Relaxed structures from a DFT study of interstitial As in ScAl7N8 (Cm)

They can include metastable forms and reference structures, such as a clean host or a free molecule. Learned potentials proposed many of the starting structures, and made any amorphous part.

A periodic cell (Al28AsN32Sc4, charge -3), relaxed in r2SCAN:
65
Lattice="-5.0116 6.3218 5.4805 5.0116 6.3218 -5.4805 -5.0257 6.3218 -5.484" pbc="T T T"
N -1.298 12.613 -9.085
Al -0.09 11.187 -8.26
N -0.665 9.466 -7.476
Al -2.326 12.615 -7.477
Al -2.536 9.443 -7.353
Al -2.534 15.785 -7.354
Al 2.508 9.465 -7.328
N -0.406 12.614 -6.965
N -3.06 9.516 -5.562
N -2.929 12.613 -5.558
N -3.06 15.71 -5.564
Sc 0.01 9.396 -5.525
N 2.091 9.486 -5.476
Sc 4.817 6.292 -5.415
Al -2.45 11.04 -4.66
Al -2.449 14.187 -4.661
N -5.387 8.205 -4.632
N -5.614 11.02 -4.566
N -5.614 14.206 -4.567
N -5.378 17.022 -4.632
Al -2.73 7.942 -4.539
N -0.854 7.851 -4.514
N -0.585 11.063 -4.482
Al 2.77 7.929 -4.378
N -3.107 10.982 -2.877
N -3.108 14.248 -2.877
Al -0.061 4.738 -2.83
Al -5.105 7.721 -2.779
Al -0.061 7.846 -2.832
Al -5.033 11.02 -2.804
Al -5.034 14.21 -2.805
N 1.82 4.638 -2.696
N -3.182 4.71 -2.706
N -3.184 7.875 -2.705
N 1.818 7.947 -2.694
Al -0.001 10.989 -2.743
Al -2.444 12.616 -2.18
N -0.716 6.293 -2.018
N -5.673 9.443 -1.993
N -5.764 12.615 -1.984
N -0.584 12.614 -2.034
N -0.606 3.171 -1.89
N -0.604 9.414 -1.892
Al -7.635 12.615 -1.936
Al -2.616 6.292 -1.836
Al -2.502 9.443 -1.849
Al 0.056 3.285 -0.116
Sc 0.036 6.292 -0.122
Al 0.057 9.297 -0.118
N -7.979 12.617 -0.053
As -3.329 12.615 -0.124
N -2.916 9.417 0.005
Sc -4.997 9.515 -0.041
Al -5.72 12.613 -0.038
N -3.007 6.292 0.069
Al -4.923 6.293 0.204
Al -2.456 4.709 0.916
Al -2.456 7.874 0.918
Al -7.749 10.965 0.938
N -5.595 7.845 0.998
N -5.87 11.055 0.97
Al -2.237 10.975 1.099
N -3.127 4.697 2.712
Al -5.014 7.918 2.738
N -3.129 7.888 2.713

A periodic cell (Al28AsN32Sc4, charge -1), relaxed in r2SCAN:
65
Lattice="-5.0116 6.3218 5.4805 5.0116 6.3218 -5.4805 -5.0257 6.3218 -5.484" pbc="T T T"
Al 0.085 11.007 -8.117
N -0.615 9.433 -7.36
Al -2.511 9.41 -7.251
Al -2.42 12.624 -7.317
N -0.535 12.608 -7.308
Sc 0.147 9.29 -5.453
N -3.2 9.482 -5.525
N 2.265 9.6 -5.507
Sc -4.922 12.618 -5.488
N -2.858 12.629 -5.484
Al -4.937 15.728 -5.469
N -3.032 15.809 -5.483
Al -0.58 6.507 -5.339
N 1.052 7.297 -5.106
Al -2.402 10.96 -4.667
N -0.519 11.088 -4.585
Al -2.391 14.26 -4.635
N -5.579 7.979 -4.47
Al -2.798 7.961 -4.477
N -5.566 11.01 -4.466
N -5.539 14.25 -4.481
Al 2.56 8.088 -4.433
N -5.418 17.176 -4.411
N -1.029 8.052 -4.307
N -3.003 10.945 -2.899
Al 0.035 7.876 -2.786
Al 0.092 11.013 -2.821
N -3.028 14.25 -2.828
N -3.064 4.718 -2.667
N 1.959 4.681 -2.657
Al 0.026 4.766 -2.746
Al -5.037 7.913 -2.661
Al -4.938 11.079 -2.709
Al -4.961 14.191 -2.705
N -3.187 7.882 -2.623
N 1.992 7.926 -2.623
Al -2.296 12.603 -2.315
N -0.457 12.64 -2.113
Al -2.386 3.148 -1.851
N -0.503 3.142 -1.881
N -0.59 6.326 -1.925
Al -2.375 9.428 -1.862
N -5.605 9.522 -1.895
Al -7.544 12.628 -1.865
Al -2.487 6.317 -1.824
Al -7.481 9.519 -1.801
N -0.471 9.486 -1.813
N -5.655 12.645 -1.836
As -3.024 12.198 -0.23
Al -0.077 3.186 0
Al -4.959 6.316 0.008
N -3.014 6.299 0.015
N -2.782 9.328 0.003
Sc -4.86 9.675 0.001
N -8.025 12.646 -0.009
Sc -0.181 12.579 -0.046
Al -2.402 4.781 0.944
Al -2.389 7.804 0.932
N -5.523 7.891 0.891
Al -7.606 11.055 0.979
N -5.753 11.196 1.047
Al -2.222 10.669 1.183
N -3.044 4.722 2.728
Al -4.908 7.928 2.653
N -3.032 7.894 2.717

A periodic cell (Al28AsN32Sc4, charge +1, atomic moments summing to 1.3 μB), relaxed in r2SCAN:
65
Lattice="-5.0116 6.3218 5.4805 5.0116 6.3218 -5.4805 -5.0257 6.3218 -5.484" pbc="T T T"
Al 0.061 10.995 -8.118
N -0.643 9.418 -7.391
Al -2.46 12.615 -7.357
Al -2.528 9.417 -7.315
N -0.552 12.614 -7.329
Al -2.527 15.812 -7.315
Sc 0.028 9.337 -5.466
N 2.13 9.398 -5.466
Al -4.977 9.516 -5.505
N -3.078 9.477 -5.527
Sc -4.997 12.615 -5.497
N -2.923 12.614 -5.52
Al -4.976 15.712 -5.505
N -3.078 15.753 -5.527
Al -0.981 6.293 -5.432
N 2.762 6.292 -4.886
Al -2.444 11.007 -4.674
Al -2.444 14.222 -4.675
N -0.572 11.087 -4.564
Al -2.722 7.966 -4.464
N -5.639 10.962 -4.535
N -5.636 14.267 -4.533
N -0.831 7.829 -4.42
N -5.355 8.065 -4.437
N -5.354 17.163 -4.437
Al 2.801 8.061 -4.348
N -3.086 10.979 -2.872
N -3.086 14.249 -2.87
Al -5.043 11.026 -2.781
Al 0.035 11.004 -2.8
Al -5.04 14.203 -2.779
Al -0.003 4.729 -2.745
N 1.927 4.676 -2.698
Al -0.004 7.858 -2.747
N 1.926 7.909 -2.699
N -3.09 4.685 -2.618
Al -4.953 7.913 -2.637
N -3.091 7.9 -2.619
Al -2.356 12.615 -2.363
Al -7.632 12.614 -1.975
N -0.56 12.614 -2.029
N -0.606 6.294 -1.935
N -5.654 9.49 -1.91
N -5.75 12.615 -1.929
Al -2.422 3.102 -1.825
N -0.53 3.117 -1.843
Al -2.487 6.293 -1.818
Al -2.421 9.481 -1.826
N -0.529 9.468 -1.843
As -3.678 12.596 -0.415
Al -4.994 6.294 -0.007
N -3.056 6.293 0.005
N -2.879 9.508 0.014
Sc -4.983 9.575 0.015
N -7.945 12.614 -0.025
Sc -0.126 12.615 0.011
Al -2.48 4.712 0.897
N -5.583 7.823 0.917
Al -2.478 7.872 0.898
Al -7.732 10.941 1.018
Al -2.207 10.844 1.135
N -5.842 11.079 1.064
N -3.108 4.692 2.693
Al -4.977 7.902 2.681
N -3.108 7.893 2.693

A periodic cell (Al28AsN32Sc4, charge +3), relaxed in r2SCAN:
65
Lattice="-5.0116 6.3218 5.4805 5.0116 6.3218 -5.4805 -5.0257 6.3218 -5.484" pbc="T T T"
Al 0.222 11.128 -8.172
N -0.614 9.477 -7.543
N -0.529 12.631 -7.359
Al -2.699 9.479 -7.259
Al -2.453 12.651 -7.341
Al -4.574 15.808 -5.662
Al -0.053 6.43 -5.52
N 1.9 6.358 -5.498
Sc -0.033 9.481 -5.517
N 2.036 9.483 -5.481
Al -0.057 12.531 -5.523
Sc -5.009 12.69 -5.473
N -2.899 12.652 -5.489
N -2.696 15.806 -5.523
Sc -5.012 18.914 -5.469
Al -5.017 9.482 -5.421
N -3.07 9.483 -5.442
Al 2.535 7.902 -4.566
Al -2.489 7.904 -4.532
N -0.618 7.855 -4.505
N -5.616 7.951 -4.541
N -5.616 11.013 -4.54
Al -2.487 11.06 -4.532
N -0.617 11.108 -4.505
Al -2.357 14.149 -4.517
N -5.245 14.466 -4.489
N -5.286 17.138 -4.492
As -6.383 15.785 -3.919
Al -4.959 7.909 -2.796
Al 0.031 7.895 -2.76
N 1.933 7.879 -2.756
Al -4.959 11.055 -2.795
Al 0.031 11.065 -2.759
N -2.935 4.743 -2.708
N 1.847 4.775 -2.671
N -3.068 7.913 -2.733
N -3.069 11.05 -2.734
Al -4.775 14.152 -2.684
N -2.923 14.22 -2.704
Al -0.058 4.785 -2.616
N -5.626 9.481 -2.104
Al -7.462 9.482 -2.019
N -0.626 6.377 -1.897
Al -7.467 12.633 -1.856
N -0.625 12.58 -1.893
N -5.541 12.653 -1.876
Al -2.391 3.162 -1.778
N -0.513 3.162 -1.783
Al -2.484 6.378 -1.809
Al -2.459 9.481 -1.824
N -0.488 9.48 -1.812
Al -2.481 12.583 -1.81
Sc -5.34 9.486 -0.143
N -3.22 9.483 -0.086
N -3.113 6.288 -0.014
N -7.914 12.631 -0.004
Al -2.477 4.742 0.915
Al -3.326 7.861 0.93
Al -3.313 11.105 0.923
N -5.4 7.758 0.997
Al -7.366 11.137 0.966
N -5.405 11.207 0.997
N -3.079 4.762 2.724
N -3.177 7.86 2.819
Al -5.079 7.855 2.871

A periodic cell (Al28AsN32Sc4, charge +5), relaxed in r2SCAN:
65
Lattice="-5.0116 6.3218 5.4805 5.0116 6.3218 -5.4805 -5.0257 6.3218 -5.484" pbc="T T T"
Al 0.107 10.997 -8.171
N -0.62 9.489 -7.386
Al -2.48 9.434 -7.285
N -0.543 12.642 -7.274
As -2.367 12.638 -7.226
N -2.91 12.642 -5.52
Sc 0.031 9.448 -5.443
Al -4.915 9.49 -5.414
N -2.973 9.493 -5.445
N 2.091 9.455 -5.434
Sc -5.046 12.643 -5.408
Al -4.91 15.795 -5.42
N -2.971 15.791 -5.447
N 2.186 6.322 -5.323
Al 2.776 7.981 -4.582
N -5.434 7.989 -4.45
N -5.58 10.948 -4.487
Al -2.415 11.05 -4.484
N -0.558 11.14 -4.483
Al -2.415 14.235 -4.484
N -5.579 14.34 -4.489
N -5.422 17.299 -4.455
N -0.497 7.709 -4.401
Al -2.505 7.95 -4.445
Al 0.896 6.301 -3.981
N 1.919 4.906 -2.745
N 1.932 7.742 -2.724
Al -4.908 7.969 -2.69
Al -4.974 11.042 -2.732
N -3.069 11.075 -2.699
Al 0.028 11.093 -2.719
Al -4.976 14.247 -2.734
N -3.071 14.213 -2.699
Al -0.167 4.639 -2.557
N -3.008 4.721 -2.642
N -3.015 7.923 -2.644
Al -0.128 8.002 -2.565
Al -7.543 12.643 -2.009
N -0.552 6.324 -1.915
N -5.627 9.48 -1.901
N -5.63 12.645 -1.939
N -0.593 12.643 -1.901
Al -2.444 3.098 -1.762
Al -2.47 6.325 -1.778
Al -7.487 9.527 -1.806
Al -2.439 9.541 -1.768
Al -2.491 12.643 -1.781
N -0.525 3.082 -1.741
N -0.52 9.555 -1.746
Al -5.867 12.648 -0.15
N -2.987 6.322 0.046
Sc -4.976 9.517 0.041
N -2.913 9.51 0.043
Sc -9.927 12.648 -0.012
N -7.768 12.643 -0.011
Al -4.911 6.321 0.126
Al -2.435 4.705 0.95
Al -2.434 7.937 0.949
Al -2.22 10.985 0.885
N -5.57 7.824 0.997
Al -7.521 11.011 1.032
N -5.513 11.256 1.08
N -3.09 4.706 2.741
N -3.091 7.935 2.739
Al -4.985 7.871 2.761

A periodic cell (Al28AsN32Sc4, charge -2, atomic moments summing to 0.6 μB), relaxed in r2SCAN:
65
Lattice="-5.0116 6.3218 5.4805 5.0116 6.3218 -5.4805 -5.0257 6.3218 -5.484" pbc="T T T"
Al 0.028 10.992 -8.167
Al -2.415 12.614 -7.633
N -0.643 9.4 -7.405
Al -2.534 9.394 -7.323
N -0.482 12.614 -7.289
Sc -4.93 12.613 -5.572
N -2.87 12.615 -5.621
Sc 0.055 9.307 -5.474
N -3.07 9.494 -5.544
N 2.142 9.492 -5.473
Al -4.97 9.566 -5.544
Al -4.969 15.662 -5.544
N -3.07 15.735 -5.545
Sc 4.763 6.292 -5.404
Al -2.431 11.034 -4.694
Al -2.429 14.196 -4.696
N -5.615 11.019 -4.553
N -0.557 11.071 -4.571
N -5.614 14.209 -4.553
Al -2.75 7.946 -4.507
N -5.344 8.171 -4.489
N -5.343 17.056 -4.488
N -0.886 7.844 -4.443
Al 2.73 8.033 -4.383
N 3.194 6.292 -4.007
N -3.088 10.991 -2.9
N -3.087 14.238 -2.901
Al -0.054 4.709 -2.783
Al -0.055 7.876 -2.782
Al 0.011 11.018 -2.796
Al -5.022 11.057 -2.785
Al -5.021 14.171 -2.785
N 1.821 4.561 -2.684
Al -4.984 7.913 -2.688
N 1.82 8.023 -2.684
N -3.117 4.685 -2.647
N -3.118 7.9 -2.647
Al -2.439 12.615 -2.185
N -0.654 6.292 -1.976
N -5.779 12.614 -1.955
N -0.582 12.615 -2.034
N -0.575 3.112 -1.859
N -5.654 9.506 -1.926
N -0.576 9.473 -1.859
Al -7.651 12.614 -1.926
Al -2.457 3.101 -1.837
Al -2.535 6.293 -1.832
Al -7.546 9.512 -1.844
Al -2.458 9.484 -1.838
As -3.429 12.613 -0.169
Al -4.99 6.292 0.002
N -3.058 6.293 0.008
N -2.869 9.415 0.007
Sc -4.956 9.6 0.006
N -7.986 12.614 -0.028
Al -5.805 12.615 0.016
Al -2.462 4.743 0.904
N -5.567 7.836 0.909
Al -2.461 7.842 0.903
Al -7.762 10.961 0.974
N -5.898 11.063 1.036
Al -2.281 10.873 1.098
N -3.123 4.715 2.695
Al -5 7.889 2.685
N -3.122 7.87 2.695

A periodic cell (Al28AsN32Sc4, atomic moments summing to 0.6 μB), relaxed in r2SCAN:
65
Lattice="-5.0116 6.3218 5.4805 5.0116 6.3218 -5.4805 -5.0257 6.3218 -5.484" pbc="T T T"
Al 0.058 10.99 -8.112
N -0.646 9.409 -7.39
Al -2.467 12.614 -7.386
Al -2.532 9.408 -7.32
N -0.558 12.614 -7.334
Al -2.532 15.819 -7.321
Sc 0.032 9.307 -5.463
N 2.137 9.394 -5.465
Al -4.977 9.518 -5.506
N -3.083 9.476 -5.541
Sc -4.985 12.614 -5.496
N -2.911 12.614 -5.539
Al -4.977 15.71 -5.506
N -3.083 15.752 -5.542
Al -0.902 6.292 -5.382
N 2.834 6.292 -4.839
Al -2.433 11.003 -4.687
Al -2.433 14.226 -4.686
N -0.556 11.077 -4.582
Al -2.738 7.963 -4.464
N -5.643 10.966 -4.541
N -5.642 14.262 -4.541
N -0.87 7.858 -4.388
N -5.336 8.08 -4.428
N -5.336 17.149 -4.428
Al 2.807 8.041 -4.347
N -3.083 10.957 -2.915
N -3.083 14.271 -2.915
Al -5.027 11.028 -2.788
Al 0.022 11.018 -2.804
Al -5.027 14.201 -2.787
Al -0.014 4.717 -2.743
N 1.913 4.662 -2.698
Al -0.013 7.868 -2.743
N 1.913 7.922 -2.698
N -3.098 4.688 -2.603
Al -4.954 7.917 -2.632
N -3.098 7.898 -2.604
Al -2.428 12.614 -2.312
Al -7.606 12.614 -1.952
N -0.597 12.614 -2.043
N -0.605 6.293 -1.931
N -5.657 9.498 -1.91
N -5.732 12.614 -1.941
Al -2.427 3.094 -1.834
N -0.535 3.107 -1.839
Al -2.489 6.293 -1.814
Al -2.426 9.491 -1.834
N -0.535 9.478 -1.839
As -3.647 12.612 -0.413
Al -4.995 6.293 -0.016
N -3.059 6.293 0.005
N -2.874 9.512 0.015
Sc -4.979 9.6 0.017
N -7.923 12.614 -0.018
Sc -0.146 12.614 0.006
Al -2.484 4.712 0.898
N -5.568 7.829 0.899
Al -2.484 7.874 0.899
Al -7.752 10.943 1.017
Al -2.204 10.866 1.133
N -5.883 11.048 1.093
N -3.113 4.702 2.695
Al -4.99 7.888 2.678
N -3.114 7.882 2.695

A periodic cell (Al28AsN32Sc4, charge +2, atomic moments summing to 0.7 μB), relaxed in r2SCAN:
65
Lattice="-5.0116 6.3218 5.4805 5.0116 6.3218 -5.4805 -5.0257 6.3218 -5.484" pbc="T T T"
Al 0.066 11.003 -8.124
N -0.646 9.429 -7.398
Al -2.529 9.42 -7.305
Al -2.456 12.615 -7.339
N -0.546 12.616 -7.323
Al -2.528 15.809 -7.309
Sc -0.002 9.387 -5.469
N 2.096 9.375 -5.474
Al -4.974 9.509 -5.507
N -3.07 9.467 -5.51
N -2.946 12.616 -5.509
Al 0.007 12.615 -5.481
Al -4.975 15.721 -5.51
N -3.073 15.762 -5.516
N 2.74 6.291 -4.885
Al -2.469 11.013 -4.665
Al -2.469 14.219 -4.667
N -0.761 7.81 -4.455
Al -2.678 7.956 -4.472
N -5.65 10.95 -4.543
N -0.599 11.106 -4.537
N -5.65 14.283 -4.542
N -5.38 8.058 -4.442
N -5.377 17.174 -4.441
Al 2.796 8.085 -4.322
Al -5.061 11.017 -2.791
N -3.105 10.99 -2.84
Al 0.042 11.003 -2.788
Al -5.057 14.215 -2.789
N -3.105 14.244 -2.844
Al 0.007 4.73 -2.744
N 1.929 4.682 -2.68
Al 0.009 7.854 -2.747
N 1.93 7.903 -2.684
N -3.078 4.684 -2.635
Al -4.945 7.907 -2.647
N -3.075 7.902 -2.64
Al -2.316 12.62 -2.416
Al -7.626 12.616 -1.981
N -0.542 12.615 -2.014
N -0.608 6.293 -1.945
N -5.656 9.481 -1.918
N -5.732 12.617 -1.924
Al -2.422 3.104 -1.826
N -0.53 3.121 -1.842
Al -2.485 6.293 -1.825
Al -2.421 9.481 -1.828
N -0.53 9.464 -1.846
As -3.623 12.574 -0.435
N -3.064 6.295 0
Sc 0.005 6.294 -0.017
Sc -5.016 9.52 0.013
N -2.914 9.538 0.006
N -7.929 12.613 -0.024
Al -5.984 12.605 0.02
Sc -0.106 12.617 0.014
Al -2.489 4.711 0.894
N -5.611 7.801 0.945
Al -2.488 7.876 0.896
Al -7.699 10.947 1.012
N -5.789 11.082 1.036
Al -2.211 10.819 1.168
N -3.101 4.69 2.693
Al -4.97 7.906 2.694
N -3.102 7.899 2.694

A periodic cell (Al28AsN32Sc4, charge +4, atomic moments summing to 0.8 μB), relaxed in r2SCAN:
65
Lattice="-5.0116 6.3218 5.4805 5.0116 6.3218 -5.4805 -5.0257 6.3218 -5.484" pbc="T T T"
Al 0.126 11.011 -8.156
N -0.627 9.495 -7.387
Al -2.502 9.456 -7.313
As -2.314 12.637 -7.204
N -0.339 12.648 -7.218
Sc -4.937 6.322 -5.469
N -2.977 9.505 -5.451
N 2.092 9.478 -5.451
N -2.922 12.646 -5.451
N -2.977 15.783 -5.451
Al -4.915 9.488 -5.412
Sc 0.029 9.456 -5.445
Sc -5.045 12.643 -5.433
Al -4.915 15.799 -5.411
N 2.171 6.321 -5.307
Al 2.75 8 -4.57
Al -2.496 7.957 -4.47
N -5.569 10.95 -4.486
Al -2.418 11.065 -4.472
N -0.552 11.145 -4.469
Al -2.418 14.224 -4.471
N -5.569 14.337 -4.486
N -0.524 7.716 -4.423
N -5.448 7.994 -4.435
N -5.449 17.293 -4.436
Al 0.902 6.317 -3.921
N 1.819 4.755 -2.828
N 1.832 7.87 -2.814
N -2.987 4.708 -2.665
N -2.985 7.935 -2.667
Al -4.883 7.958 -2.676
Al -4.977 11.039 -2.728
N -3.073 11.073 -2.684
Al 0.029 11.096 -2.707
Al -4.977 14.25 -2.728
N -3.074 14.215 -2.683
Al -0.145 4.606 -2.587
Al -0.14 8.033 -2.585
N -0.535 6.32 -1.959
Al -7.547 12.643 -2.002
N -5.637 9.473 -1.906
N -5.632 12.644 -1.94
N -0.6 12.643 -1.886
Al -2.442 3.102 -1.766
Al -2.47 6.322 -1.797
Al -7.511 9.508 -1.83
Al -2.439 9.541 -1.77
Al -2.501 12.644 -1.761
N -0.537 3.071 -1.73
N -0.533 9.569 -1.732
Al -5.856 12.643 -0.148
Sc -4.981 9.509 0.036
N -2.918 9.484 0.025
N -7.782 12.644 -0.022
Al -4.865 6.323 0.138
N -2.933 6.321 0.054
Al -2.262 10.961 0.907
Al -2.421 4.708 0.954
N -5.563 7.821 1.013
Al -2.421 7.933 0.953
Al -7.51 11.009 1.012
N -5.541 11.248 1.056
N -3.089 4.717 2.74
N -3.09 7.923 2.739
Al -4.983 7.868 2.774

A periodic cell (Al28AsN32Sc4, charge -5), relaxed in r2SCAN:
65
Lattice="-5.0116 6.3218 5.4805 5.0116 6.3218 -5.4805 -5.0257 6.3218 -5.484" pbc="T T T"
N -1.255 12.724 -9.111
Al -0.088 11.182 -8.295
N -0.635 9.453 -7.516
Al -2.289 12.612 -7.508
Al -2.505 9.425 -7.381
Al 2.468 9.421 -7.337
Al -2.537 15.786 -7.328
N -0.382 12.575 -6.999
N -2.904 9.437 -5.576
N -2.863 12.646 -5.591
Sc -0.076 9.413 -5.538
N 2.016 9.503 -5.482
N -3.063 15.732 -5.537
Sc 4.805 6.366 -5.432
N -5.345 8.335 -4.691
Al -2.483 11.033 -4.717
Al -2.452 14.189 -4.668
N -5.397 17.058 -4.657
N -5.634 14.203 -4.562
N -0.805 7.834 -4.498
Al -2.691 7.912 -4.547
N -0.605 11.073 -4.467
Al 2.81 8.015 -4.399
N -5.744 11.061 -4.41
N -3.135 10.966 -2.903
N -3.15 14.209 -2.907
N 1.907 4.613 -2.762
Al -5.1 7.764 -2.823
Al -0.053 7.863 -2.817
Al -5.072 11.02 -2.759
Al -5.057 14.18 -2.827
N -3.188 4.699 -2.71
N -3.193 7.879 -2.725
N 1.828 7.962 -2.7
Al -0.019 10.983 -2.732
Al -0.02 4.701 -2.568
Al -2.457 12.596 -2.229
N -0.7 3.011 -1.957
N -0.78 6.38 -2.033
N -0.608 12.585 -2.046
N -5.676 9.435 -1.922
Al -2.515 9.433 -1.867
N -0.616 9.422 -1.883
Al -7.621 12.605 -1.893
N -5.755 12.62 -1.897
Al -2.638 6.297 -1.834
Al 0.09 3.505 -0.21
Sc 0.079 6.171 -0.195
Al 0.039 9.287 -0.09
As -3.281 12.628 -0.122
N -2.92 9.396 -0.019
Sc -4.993 9.53 0.025
N -7.994 12.598 -0.027
Al -5.635 12.594 0.029
N -3.058 6.289 0.065
Al -4.956 6.279 0.179
Al -2.511 4.719 0.944
Al -2.444 7.844 0.905
N -5.596 7.829 0.969
Al -2.23 10.929 1.05
Al -7.688 10.98 0.965
N -5.816 11.066 1.069
Al -5.025 7.861 2.712
N -3.13 7.854 2.709
N -3.161 4.697 2.759

A periodic cell (Al28AsN32Sc4, charge -4, atomic moments summing to 0.5 μB), relaxed in r2SCAN:
65
Lattice="-5.0116 6.3218 5.4805 5.0116 6.3218 -5.4805 -5.0257 6.3218 -5.484" pbc="T T T"
N -1.327 12.613 -9.094
Al -0.079 11.181 -8.243
N -0.67 9.467 -7.472
Al -2.339 12.616 -7.496
Al -2.537 9.45 -7.365
Al -2.537 15.781 -7.363
Al 2.516 9.449 -7.316
N -0.412 12.615 -6.975
N -3.057 9.53 -5.58
N -2.91 12.614 -5.565
N -3.056 15.699 -5.578
Sc 0.027 9.317 -5.525
N 2.129 9.476 -5.46
Al -2.424 11.034 -4.677
Al -2.424 14.194 -4.677
N -5.291 8.22 -4.579
N -5.607 11.027 -4.552
N -5.607 14.2 -4.553
N -5.294 17.005 -4.58
N -0.917 7.841 -4.486
Al -2.818 7.937 -4.542
N -0.561 11.044 -4.511
Al 2.809 7.924 -4.399
N -3.092 10.98 -2.899
N -3.094 14.251 -2.899
Al -0.076 4.739 -2.826
Al -5.091 7.727 -2.758
Al -0.077 7.845 -2.829
Al -5.021 11.022 -2.778
Al 0 10.982 -2.765
Al -5.023 14.207 -2.777
N 1.808 4.64 -2.715
N -3.173 4.708 -2.669
N -3.174 7.878 -2.669
N 1.807 7.949 -2.716
Al -2.442 12.615 -2.191
N -0.585 12.614 -2.094
N -0.707 6.293 -1.994
N -5.682 9.442 -1.992
N -5.793 12.614 -1.994
N -0.599 3.163 -1.882
N -0.6 9.42 -1.883
Al -7.658 12.614 -1.931
Al -2.602 6.293 -1.821
Al -2.497 9.459 -1.836
As -3.37 12.614 -0.155
Al 0.064 3.291 -0.104
Sc 0.055 6.289 -0.103
Al 0.064 9.293 -0.105
N -8.012 12.614 -0.066
N -2.885 9.432 0.02
Sc -4.987 9.587 -0.045
Al -5.757 12.613 -0.034
Sc -0.312 12.612 0.022
N -3.003 6.293 0.077
Al -4.917 6.292 0.194
Al -2.448 4.708 0.923
Al -2.449 7.879 0.924
Al -7.826 10.971 0.939
N -5.573 7.861 0.97
N -5.927 11.064 0.997
Al -2.204 10.984 1.082
N -3.132 4.692 2.706
Al -5.011 7.924 2.715
N -3.132 7.892 2.708

A periodic cell (Al28AsN32Sc4, charge -1), relaxed in r2SCAN:
65
Lattice="-5.0116 6.3218 5.4805 5.0116 6.3218 -5.4805 -5.0257 6.3218 -5.484" pbc="T T T"
Al 0.064 11.008 -8.137
N -0.642 9.435 -7.395
Al -2.519 9.415 -7.251
Al -2.441 12.616 -7.338
N -0.533 12.617 -7.29
Al 2.581 9.243 -7.169
N 2.926 7.301 -6.06
N -2.917 6.314 -5.461
Sc 4.805 6.381 -5.523
Sc -0.002 9.393 -5.452
N -3.071 9.489 -5.453
Sc -4.974 12.642 -5.472
N -2.915 12.629 -5.515
Al -4.985 15.77 -5.473
N -3.081 15.797 -5.485
Al -0.758 6.35 -5.441
Al -4.966 9.52 -5.425
N 2.034 9.604 -5.381
As 1.587 6.155 -5.334
Al -2.451 11.049 -4.581
Al -2.458 14.231 -4.629
N -5.588 11.003 -4.47
N -0.587 11.105 -4.549
N -5.617 14.294 -4.516
N -5.492 17.257 -4.45
Al -2.68 7.941 -4.429
N -0.828 7.882 -4.39
Al 2.736 8.14 -4.438
N -5.393 8.085 -4.337
N -3.138 14.215 -2.904
N -3.045 11.032 -2.774
Al 0.083 10.977 -2.809
Al -5.027 14.2 -2.758
Al -0.012 4.711 -2.693
Al 0.028 7.851 -2.744
N 1.974 7.922 -2.679
Al -4.983 11.084 -2.693
N -3.083 4.65 -2.613
N 1.925 4.65 -2.624
Al -4.949 7.928 -2.589
N -3.084 7.89 -2.586
N -0.418 12.563 -2.123
Al -2.324 12.684 -2.119
N -0.603 6.293 -1.908
N -5.621 9.522 -1.856
Al -7.626 12.623 -1.888
N -5.738 12.655 -1.895
N -0.521 3.096 -1.782
Al -2.494 6.266 -1.792
Al -7.503 9.5 -1.798
Al -2.408 9.479 -1.791
N -0.508 9.46 -1.822
Al -4.991 6.303 0.033
N -3.046 6.304 0.045
N -2.878 9.374 0.036
Sc -4.946 9.579 0.047
N -5.589 7.846 0.93
Al -2.449 7.839 0.944
Al -2.442 4.778 0.97
Al -7.638 10.992 1.039
N -5.779 11.104 1.085
Al -2.305 10.743 1.154
N -3.058 4.697 2.745
Al -4.954 7.889 2.69
N -3.083 7.903 2.734

A periodic cell (Al28AsN32Sc4, charge -1), relaxed in r2SCAN:
65
Lattice="-5.0116 6.3218 5.4805 5.0116 6.3218 -5.4805 -5.0257 6.3218 -5.484" pbc="T T T"
Al 0.196 10.844 -8.299
N -0.681 9.43 -7.477
As -0.793 12.962 -7.396
Al -2.531 9.531 -7.334
Al -3.035 12.643 -7.301
N 0.514 11.781 -6.74
Sc -0.008 9.746 -5.576
N -2.937 6.365 -5.487
Al 0.065 6.395 -5.492
Al -4.954 9.61 -5.545
N -3.018 9.56 -5.473
N 2.069 9.571 -5.508
Al -4.929 15.821 -5.481
N -2.983 15.786 -5.522
N 2.014 6.375 -5.446
N -3.202 12.661 -5.412
Sc -5.015 6.381 -5.34
Al -2.399 7.949 -4.595
N -0.545 7.928 -4.602
Al 2.531 7.997 -4.563
N -5.619 8.18 -4.626
N -5.557 11.001 -4.477
Al -2.524 11.157 -4.501
Al -2.481 14.178 -4.547
N -5.546 14.427 -4.455
N -5.591 17.264 -4.518
N -0.664 11.221 -4.307
Al -4.851 8.352 -2.973
N -2.88 4.615 -2.917
Al -0.092 4.743 -2.845
N 1.798 4.714 -2.771
N -3.012 7.987 -2.768
Al -0.061 7.972 -2.818
N 1.833 7.982 -2.786
N -3.073 11.095 -2.67
Al -4.958 11.198 -2.733
Al -4.951 14.249 -2.725
N -3.051 14.231 -2.704
Al 0.022 11.107 -2.623
N -0.597 6.35 -2.027
N -5.658 9.688 -2.003
Al -7.523 9.506 -1.883
Al -2.393 3.152 -1.846
N -0.519 3.202 -1.84
Al -2.723 6.245 -1.812
Al -2.413 9.527 -1.79
N -0.528 9.502 -1.79
Al -7.458 12.695 -1.824
N -5.547 12.718 -1.836
Al -2.458 12.672 -1.799
N -0.578 12.68 -1.809
Sc -5.038 9.396 -0.077
Sc -0.282 6.4 0.001
N -2.962 9.514 0.01
N -2.744 6.426 0.215
Al -4.762 6.304 0.342
Al -7.393 11.077 0.807
N -5.536 11.161 0.833
Al -2.393 4.732 1.009
Al -2.384 8.054 1.041
Al -2.468 11.084 0.962
N -5.594 7.801 1.103
N -3.086 4.797 2.781
Al -4.972 7.917 2.833
N -3.084 7.931 2.799
